Relaxed structures: Aem2 Bi2TeO5(100) on P-4m2 Ga2AsP(112) [zincblende (110)]

2 cells of Bi2TeO5(100) on 2 of Ga2AsP(112), with [001] along [1-10]; the film is strained by +0.7% and −4.6% in the plane and +2.0% along its normal. The learned potential PET-MAD placed the film on the substrate, for up to three pairs of terminations. DFT then relaxed up to 6 Å on each side of the interface, with the rest of the substrate held and the rest of the film rigid, and the same atoms of each slab alone.

The interface (24 As, 32 Bi, 48 Ga, 80 O, 24 P and 16 Te atoms), relaxed in r2SCAN+rVV10:
224
Lattice="5.5327 0 0 0 15.6892 0 0 0 60.48" pbc="T T F"
As 2.957 5.832 7.158
As 2.957 13.676 7.158
P 2.917 1.844 7.28
P 2.917 9.689 7.28
Ga 1.821 3.817 7.834
Ga 1.821 11.661 7.834
Ga 1.735 7.78 7.87
Ga 1.735 15.625 7.87
Ga 4.163 1.84 9.299
Ga 4.126 5.849 9.336
Ga 4.163 9.684 9.299
Ga 4.126 13.693 9.336
As 5.525 3.853 9.389
P 5.53 7.756 9.428
As 5.525 11.698 9.389
P 5.53 15.601 9.428
As 2.796 1.891 11.343
P 2.787 5.8 11.336
Ga 1.411 7.736 11.35
As 2.796 9.735 11.343
P 2.787 13.644 11.336
Ga 1.411 15.581 11.35
Ga 1.387 3.877 11.395
Ga 1.387 11.722 11.395
Ga 4.15 1.915 13.349
P 0 3.842 13.314
Ga 4.15 5.769 13.28
As 0 7.764 13.314
Ga 4.15 9.76 13.349
P 0 11.687 13.314
Ga 4.15 13.613 13.28
As 0 15.609 13.314
Ga 1.383 3.817 15.241
Ga 1.383 11.662 15.241
P 2.766 1.891 15.275
As 2.766 5.813 15.275
Ga 1.383 7.809 15.31
P 2.766 9.735 15.275
As 2.766 13.658 15.275
Ga 1.383 15.653 15.31
Ga 4.15 1.866 17.202
As 0 3.862 17.237
P 0 7.784 17.237
Ga 4.15 9.711 17.202
As 0 11.707 17.237
P 0 15.629 17.237
Ga 4.15 5.858 17.271
Ga 4.15 13.702 17.271
As 2.766 1.911 19.198
Ga 1.383 3.907 19.232
P 2.766 5.833 19.198
Ga 1.383 7.76 19.163
As 2.766 9.756 19.198
Ga 1.383 11.751 19.232
P 2.766 13.678 19.198
Ga 1.383 15.604 19.163
Ga 4.15 5.809 21.125
Ga 4.15 13.653 21.125
Ga 4.15 1.956 21.193
P 0 3.882 21.159
As 0 7.804 21.159
Ga 4.15 9.8 21.193
P 0 11.727 21.159
As 0 15.649 21.159
P 2.766 1.931 23.12
Ga 1.383 3.858 23.086
As 2.766 5.853 23.12
P 2.766 9.776 23.12
Ga 1.383 11.702 23.086
As 2.766 13.698 23.12
Ga 1.383 0.004 23.154
Ga 1.383 7.849 23.154
Ga 4.156 9.721 25.028
Ga 4.132 1.907 25.067
As 0.016 3.883 25.103
Ga 4.144 5.865 25.135
P 0.004 7.796 25.09
As 0.004 11.726 25.063
Ga 4.18 13.746 25.071
P 0.005 15.679 25.088
Ga 1.361 7.716 27.048
As 2.745 9.736 27.027
Ga 1.428 11.778 27.03
P 2.738 13.734 26.967
As 2.752 1.939 27.082
P 2.765 5.829 27.087
Ga 1.342 15.661 27.061
Ga 1.351 3.927 27.154
Ga 4.595 9.796 28.544
Ga 4.481 13.685 28.482
Ga 4.252 5.808 28.936
Ga 4.276 1.95 28.962
P 0.155 11.777 29.013
P 0.068 3.901 29.108
As 0.18 7.785 29.184
As 0.146 15.618 29.193
O 3.309 1.965 30.692
O 3.437 5.787 30.759
Bi 1.521 4.144 31.823
O 5.366 10.159 31.816
O 0.879 13.109 31.918
Te 4.369 6.934 31.958
Bi 4.356 12.148 31.984
Te 4.458 1.346 32.068
Te 1.488 9.406 32.217
O 3.413 14.35 32.213
O 0.415 5.948 32.279
Te 1.587 14.794 32.273
O 5.294 2.998 32.489
O 2.511 10.84 32.83
O 3.301 1.389 33.508
O 3.533 6.464 33.558
O 0.934 8.859 33.914
O 1.939 4.055 33.98
O 4.714 12.124 34.062
O 1.284 14.665 34.137
Bi 3.898 4.274 34.801
Bi 1.182 12.218 34.885
Bi 1.414 1.741 35.164
Bi 1.392 6.777 35.173
Bi 4.206 9.594 35.188
Bi 4.131 14.642 35.225
O 3.007 2.838 36.159
O 3.002 5.597 36.195
O 0.229 10.721 36.179
O 0.14 13.426 36.313
O 2.504 0.332 36.427
O 5.265 0.324 36.417
O 2.499 8.168 36.417
O 5.27 8.176 36.427
O 0.262 2.827 36.685
O 0.256 5.634 36.679
O 3.028 10.671 36.685
O 3.022 13.479 36.679
Bi 4.173 1.679 37.704
Bi 4.178 6.797 37.701
Bi 1.407 9.524 37.704
Bi 1.411 14.642 37.701
Bi 1.301 4.235 37.915
Bi 4.067 12.08 37.915
O 4.884 4.243 38.915
O 2.117 12.088 38.915
O 0.475 0.908 39.287
O 0.473 7.569 39.288
O 3.241 8.753 39.287
O 3.239 15.413 39.288
O 2.459 2.836 39.902
O 2.471 5.668 39.907
O 5.226 10.68 39.902
O 5.238 13.512 39.907
Te 1.465 1.494 40.75
Te 4.231 9.338 40.75
Te 1.458 6.997 40.758
Te 4.225 14.841 40.758
Bi 4.137 4.244 40.871
Bi 1.371 12.089 40.871
O 0.181 2.635 41.551
O 0.177 5.847 41.551
O 2.947 10.48 41.551
O 2.943 13.691 41.551
O 2.939 5.839 43.042
O 0.172 13.683 43.042
O 2.941 2.627 43.051
O 0.174 10.472 43.051
Bi 1.37 4.233 43.737
Bi 4.136 12.078 43.737
Te 4.228 1.485 43.848
Te 4.221 6.985 43.841
Te 1.462 9.329 43.848
Te 1.454 14.83 43.841
O 5.228 2.822 44.696
O 5.231 5.656 44.692
O 2.462 10.667 44.696
O 2.464 13.5 44.692
O 3.243 0.899 45.313
O 3.233 7.561 45.307
O 0.476 8.744 45.313
O 0.466 15.406 45.307
O 2.109 4.243 45.693
O 4.875 12.087 45.693
Bi 4.062 4.233 46.677
Bi 1.295 12.077 46.677
Bi 1.4 1.67 46.883
Bi 1.406 6.799 46.887
Bi 4.166 9.515 46.883
Bi 4.172 14.644 46.887
O 3.017 2.819 47.903
O 3.018 5.639 47.91
O 0.251 10.664 47.903
O 0.251 13.484 47.91
O 2.504 0.332 48.174
O 5.265 0.324 48.164
O 2.499 8.168 48.164
O 5.27 8.176 48.174
O 0.262 2.827 48.432
O 0.256 5.634 48.427
O 3.028 10.671 48.432
O 3.022 13.479 48.427
Bi 4.179 6.806 49.449
Bi 1.413 14.65 49.449
Bi 4.173 1.674 49.452
Bi 1.406 9.519 49.452
Bi 1.305 4.234 49.644
Bi 4.071 12.078 49.644
O 4.92 4.23 50.697
O 2.154 12.074 50.697
O 0.549 0.983 50.93
O 0.553 7.483 50.916
O 3.315 8.828 50.93
O 3.319 15.327 50.916
O 2.586 2.758 51.704
O 2.608 5.729 51.698
O 5.352 10.602 51.704
O 5.374 13.573 51.698
Te 1.449 1.494 52.489
Te 1.455 6.981 52.479
Te 4.216 9.339 52.489
Te 4.221 14.826 52.479
Bi 4.272 4.237 52.655
Bi 1.506 12.082 52.655
O 0.131 2.577 53.264
O 0.146 5.883 53.252
O 2.898 10.421 53.264
O 2.913 13.728 53.252

The strained slab of Aem2 Bi2TeO5(100) alone (32 Bi, 80 O and 16 Te atoms), relaxed in r2SCAN+rVV10:
128
Lattice="5.5327 0 0 0 15.6892 0 0 0 35.84" pbc="T T F"
O 3.456 5.319 7.035
O 5.472 10.163 7.061
O 2.59 2.108 7.221
O 0.823 13.025 7.207
Bi 1.544 4.16 7.488
Bi 4.329 12.048 7.499
Te 4.278 6.841 7.702
Te 1.49 14.704 7.663
Te 4.233 1.486 7.843
Te 1.454 9.326 7.755
O 3.3 14.259 7.848
O 0.5 6.22 7.905
O 5.152 3.063 8.249
O 2.55 10.725 8.324
O 2.016 4.118 9.515
O 3.75 6.771 9.5
O 0.804 8.95 9.459
O 4.763 11.995 9.529
O 1.012 14.727 9.477
O 3.73 1.19 9.614
Bi 3.947 4.279 10.497
Bi 1.176 12.144 10.478
Bi 4.173 9.533 10.749
Bi 1.411 1.692 10.755
Bi 1.371 6.781 10.757
Bi 4.13 14.652 10.751
O 0.217 10.697 11.74
O 2.951 2.867 11.788
O 2.923 5.563 11.847
O 0.17 13.415 11.83
O 2.484 0.31 12.006
O 5.245 0.302 11.997
O 2.479 8.147 11.997
O 5.25 8.155 12.006
O 0.242 2.806 12.265
O 0.236 5.613 12.259
O 3.009 10.65 12.265
O 3.002 13.457 12.259
Bi 4.153 1.658 13.284
Bi 4.158 6.776 13.281
Bi 1.387 9.503 13.284
Bi 1.392 14.621 13.281
Bi 1.281 4.214 13.495
Bi 4.048 12.059 13.495
O 4.864 4.222 14.495
O 2.098 12.067 14.495
O 0.455 0.887 14.867
O 0.453 7.548 14.867
O 3.221 8.732 14.867
O 3.219 15.392 14.867
O 2.44 2.815 15.482
O 2.451 5.647 15.487
O 5.206 10.659 15.482
O 5.218 13.491 15.487
Te 1.445 1.472 16.33
Te 1.439 6.976 16.338
Te 4.212 9.317 16.33
Te 4.205 14.82 16.338
Bi 4.117 4.223 16.451
Bi 1.351 12.068 16.451
O 0.161 2.614 17.131
O 0.157 5.826 17.131
O 2.927 10.459 17.131
O 2.924 13.67 17.131
O 2.921 2.606 18.631
O 2.919 5.818 18.622
O 0.155 10.451 18.631
O 0.153 13.662 18.622
Bi 1.35 4.212 19.317
Bi 4.117 12.057 19.317
Te 4.208 1.464 19.428
Te 4.201 6.964 19.421
Te 1.442 9.308 19.428
Te 1.435 14.809 19.421
O 5.209 2.801 20.275
O 5.211 5.635 20.272
O 2.442 10.646 20.275
O 2.445 13.479 20.272
O 3.223 0.878 20.892
O 3.213 7.54 20.887
O 0.457 8.723 20.892
O 0.447 15.385 20.887
O 2.089 4.221 21.273
O 4.855 12.066 21.273
Bi 4.042 4.212 22.257
Bi 1.276 12.056 22.257
Bi 1.38 1.649 22.463
Bi 1.386 6.778 22.467
Bi 4.146 9.494 22.463
Bi 4.152 14.623 22.467
O 2.998 2.798 23.483
O 2.998 5.618 23.49
O 0.231 10.642 23.483
O 0.232 13.463 23.49
O 5.245 0.302 23.744
O 2.479 8.147 23.744
O 2.484 0.31 23.754
O 5.25 8.155 23.754
O 0.242 2.806 24.012
O 0.236 5.613 24.007
O 3.009 10.65 24.012
O 3.002 13.457 24.007
Bi 4.153 1.653 25.032
Bi 4.159 6.785 25.029
Bi 1.387 9.498 25.032
Bi 1.393 14.629 25.029
Bi 1.285 4.213 25.224
Bi 4.052 12.057 25.224
O 4.901 4.208 26.277
O 2.134 12.053 26.277
O 0.529 0.962 26.509
O 0.533 7.462 26.496
O 3.295 8.807 26.509
O 3.3 15.306 26.496
O 2.566 2.736 27.284
O 2.588 5.708 27.278
O 5.333 10.581 27.284
O 5.354 13.552 27.278
Te 1.43 1.473 28.069
Te 1.435 6.96 28.058
Te 4.196 9.318 28.069
Te 4.202 14.805 28.058
Bi 4.252 4.216 28.235
Bi 1.486 12.06 28.235
O 0.112 2.556 28.844
O 0.127 5.862 28.832
O 2.878 10.4 28.844
O 2.893 13.707 28.832
